Relaxed structures: Fm-3m Ag(100) on I4/mmm Gd2BiO2(001)

9 cells of Ag(100) on 5 of Gd2BiO2(001), with [01-1] along [2-10]; the film is strained by +0.2% and +0.2% in the plane and −0.4% along its normal. The learned potential PET-MAD placed the film on the substrate, for up to three pairs of terminations. DFT then relaxed up to 6 Å on each side of the interface, with the rest of the substrate held and the rest of the film rigid, and the same atoms of each slab alone.

The interface (Ag54Bi10Gd20O20), relaxed in r2SCAN+rVV10:
104
Lattice="3.8821 7.7642 0 -7.7642 3.8821 0 0 0 38.4" pbc="T T F"
Bi -3.891 3.882 7.222
Bi -0.009 3.882 7.222
Bi -3.891 7.764 7.222
Bi -0.009 7.764 7.222
Bi 3.873 7.764 7.222
Gd -1.952 1.942 9.686
Gd -5.835 5.824 9.686
Gd -1.952 5.824 9.686
Gd 1.93 5.824 9.686
Gd -1.952 9.706 9.686
O -0.009 1.942 10.79
O -5.832 3.883 10.79
O -1.95 3.883 10.79
O 1.932 3.883 10.79
O -3.891 5.825 10.79
O -0.009 5.825 10.79
O -1.95 7.765 10.79
O 1.932 7.765 10.79
O -3.891 9.707 10.79
O -0.009 9.707 10.79
Gd -3.893 3.885 11.868
Gd -0.011 3.885 11.868
Gd -3.893 7.767 11.868
Gd -0.011 7.767 11.868
Gd 3.871 7.767 11.868
Bi -1.941 1.941 14.069
Bi -5.823 5.823 14.069
Bi -1.941 5.823 14.069
Bi 1.941 5.823 14.069
Bi -1.941 9.705 14.069
Gd -0.008 0.006 16.232
Gd -3.879 3.886 16.22
Gd 0.004 3.873 16.232
Gd -3.877 7.774 16.235
Gd -0.01 7.764 16.23
O -3.893 1.946 17.396
O 0.002 1.939 17.424
O -5.822 3.896 17.387
O -1.941 3.875 17.401
O -3.87 5.826 17.394
O 0.001 5.819 17.393
O -5.819 7.767 17.403
O -1.942 7.773 17.424
O 1.931 7.757 17.401
O -3.892 9.714 17.41
Gd -1.959 1.926 18.458
Gd -5.798 5.831 18.471
Gd -1.928 5.814 18.464
Gd 1.927 5.817 18.494
Gd -1.955 9.738 18.466
Ag -4.124 3.741 20.971
Ag 1.09 7.667 21.05
Ag -0.215 5.068 21.063
Ag -5.427 7.646 21.084
Ag -4.065 10.2 21.083
Ag -6.772 4.987 21.163
Ag -2.915 6.362 21.193
Ag -1.48 8.835 21.217
Ag -1.49 2.538 21.254
Ag -6.036 3.085 23.146
Ag -4.803 5.665 23.148
Ag 1.715 5.706 23.127
Ag -0.896 0.494 23.165
Ag -3.46 1.823 23.156
Ag 0.441 3.131 23.171
Ag -2.201 4.432 23.161
Ag -0.855 6.949 23.165
Ag -3.493 8.285 23.174
Ag -1.525 2.465 25.177
Ag -4.12 3.749 25.188
Ag -6.714 5.034 25.182
Ag -0.23 5.042 25.188
Ag -2.836 6.342 25.183
Ag -5.41 7.635 25.188
Ag 1.059 7.633 25.186
Ag -1.523 8.916 25.178
Ag -4.114 10.221 25.185
Ag -0.883 0.514 27.237
Ag -3.471 1.808 27.237
Ag -6.059 3.102 27.237
Ag 0.411 3.102 27.237
Ag -2.177 4.396 27.237
Ag -4.765 5.69 27.237
Ag 1.705 5.69 27.237
Ag -0.883 6.984 27.237
Ag -3.471 8.278 27.237
Ag -1.533 2.454 29.277
Ag -4.121 3.748 29.277
Ag -6.709 5.042 29.277
Ag -0.239 5.042 29.277
Ag -2.827 6.336 29.277
Ag -5.415 7.63 29.277
Ag 1.055 7.63 29.277
Ag -1.533 8.924 29.277
Ag -4.121 10.218 29.277
Ag -0.887 0.515 31.277
Ag -3.475 1.809 31.277
Ag -6.063 3.103 31.277
Ag 0.407 3.103 31.277
Ag -2.181 4.397 31.277
Ag -4.769 5.691 31.277
Ag 1.701 5.691 31.277
Ag -0.887 6.985 31.277
Ag -3.475 8.279 31.277

The strained slab of Fm-3m Ag(100) alone (Ag54), relaxed in r2SCAN+rVV10:
54
Lattice="3.8821 7.7642 0 -7.7642 3.8821 0 0 0 24" pbc="T T F"
Ag -1.532 2.453 6.949
Ag -4.12 3.747 6.949
Ag -6.708 5.041 6.949
Ag -0.238 5.041 6.949
Ag -2.826 6.335 6.949
Ag -5.414 7.629 6.949
Ag 1.056 7.629 6.949
Ag -1.532 8.923 6.949
Ag -4.12 10.217 6.949
Ag -0.885 0.512 8.931
Ag -3.473 1.806 8.931
Ag -6.061 3.1 8.931
Ag 0.409 3.1 8.931
Ag -2.179 4.394 8.931
Ag -4.767 5.688 8.931
Ag 1.703 5.688 8.931
Ag -0.885 6.982 8.931
Ag -3.473 8.276 8.931
Ag -1.531 2.452 10.96
Ag -4.119 3.746 10.96
Ag -6.708 5.04 10.96
Ag -0.237 5.04 10.96
Ag -2.825 6.334 10.96
Ag -5.413 7.628 10.96
Ag 1.057 7.628 10.96
Ag -1.531 8.922 10.96
Ag -4.119 10.216 10.96
Ag -0.884 0.511 13.015
Ag -3.472 1.805 13.015
Ag -6.06 3.099 13.015
Ag 0.41 3.099 13.015
Ag -2.178 4.393 13.015
Ag -4.766 5.687 13.015
Ag 1.704 5.687 13.015
Ag -0.884 6.981 13.015
Ag -3.472 8.275 13.015
Ag -1.534 2.45 15.055
Ag -4.122 3.744 15.055
Ag -6.71 5.038 15.055
Ag -0.24 5.038 15.055
Ag -2.828 6.332 15.055
Ag -5.416 7.626 15.055
Ag 1.054 7.626 15.055
Ag -1.534 8.92 15.055
Ag -4.122 10.214 15.055
Ag -0.887 0.511 17.055
Ag -3.475 1.805 17.055
Ag -6.064 3.099 17.055
Ag 0.407 3.099 17.055
Ag -2.181 4.393 17.055
Ag -4.77 5.687 17.055
Ag 1.701 5.687 17.055
Ag -0.887 6.981 17.055
Ag -3.475 8.275 17.055

The interface (Ag54Bi10Gd20O20), relaxed in r2SCAN+rVV10:
104
Lattice="3.8821 7.7642 0 -7.7642 3.8821 0 0 0 38.4" pbc="T T F"
Gd -1.943 1.944 7.519
Gd -5.825 5.826 7.519
Gd -1.943 5.826 7.519
Gd 1.939 5.826 7.519
Gd -1.943 9.708 7.519
O -3.884 1.944 8.47
O -0.002 1.944 8.47
O -5.825 3.884 8.473
O -1.942 3.884 8.473
O 1.94 3.884 8.473
O -3.884 5.827 8.47
O -0.002 5.827 8.47
O -1.942 7.766 8.473
O 1.94 7.766 8.473
O -3.884 9.709 8.47
Gd -0.004 0.002 9.693
Gd -3.886 3.884 9.693
Gd -0.004 3.884 9.693
Gd -3.886 7.766 9.693
Gd -0.004 7.766 9.693
Bi -1.941 1.941 11.743
Bi -5.823 5.823 11.743
Bi -1.941 5.823 11.743
Bi 1.941 5.823 11.743
Bi -1.941 9.705 11.743
Gd -3.895 3.9 13.911
Gd 0.017 3.882 13.915
Gd -3.888 7.784 13.934
Gd 0 7.771 13.908
Gd -3.876 11.641 13.932
O 0.011 1.94 15.038
O -3.892 1.954 15.024
O -1.939 3.892 14.998
O -3.891 5.84 15.041
O 0.014 5.826 15.031
O -1.938 7.786 15.036
O 1.938 7.757 15.038
O -5.824 3.89 15.071
O 1.944 3.892 15.079
O -3.883 9.714 15.089
Gd -1.951 1.952 16.137
Gd -1.93 5.83 16.141
Gd -5.822 5.829 16.194
Gd 1.927 5.837 16.199
Gd -1.925 9.711 16.191
Bi -0.18 3.705 18.394
Bi -3.674 4.057 18.387
Bi -0.025 7.797 18.358
Bi -3.673 7.742 18.511
Bi 3.659 7.832 18.501
Ag -1.287 2.015 20.754
Ag -6.437 4.552 20.845
Ag -2.715 5.826 20.756
Ag -5.327 7.179 20.821
Ag 1.28 7.192 20.834
Ag -1.379 8.411 20.823
Ag -3.928 9.742 20.776
Ag -3.931 3.187 20.982
Ag -0.071 4.665 20.975
Ag -3.314 7.794 22.814
Ag 3.203 7.816 22.82
Ag 0.602 2.63 22.856
Ag -1.998 3.926 22.871
Ag -4.599 5.225 22.859
Ag 1.903 5.26 22.861
Ag -0.737 6.536 22.865
Ag 0.626 9.076 22.865
Ag -2.011 10.347 22.864
Ag -1.331 1.984 24.87
Ag -3.939 3.274 24.875
Ag -6.53 4.559 24.875
Ag -0.054 4.577 24.876
Ag -2.664 5.868 24.871
Ag -5.229 7.174 24.875
Ag 1.241 7.169 24.881
Ag -1.351 8.442 24.881
Ag -3.936 9.747 24.875
Ag 0.591 2.631 26.909
Ag -1.997 3.925 26.909
Ag -4.585 5.219 26.909
Ag 1.886 5.219 26.909
Ag -0.703 6.513 26.909
Ag -3.291 7.807 26.909
Ag 3.18 7.807 26.909
Ag 0.591 9.101 26.909
Ag -1.997 10.395 26.909
Ag -1.353 1.982 28.949
Ag -3.941 3.276 28.949
Ag -6.529 4.57 28.949
Ag -0.059 4.57 28.949
Ag -2.647 5.864 28.949
Ag -5.235 7.158 28.949
Ag 1.235 7.158 28.949
Ag -1.353 8.453 28.949
Ag -3.941 9.746 28.949
Ag 0.588 2.631 30.95
Ag -2 3.925 30.95
Ag -4.588 5.219 30.95
Ag 1.882 5.219 30.95
Ag -0.706 6.513 30.95
Ag -3.294 7.807 30.95
Ag 3.176 7.807 30.95
Ag 0.588 9.101 30.95
Ag -2 10.395 30.95
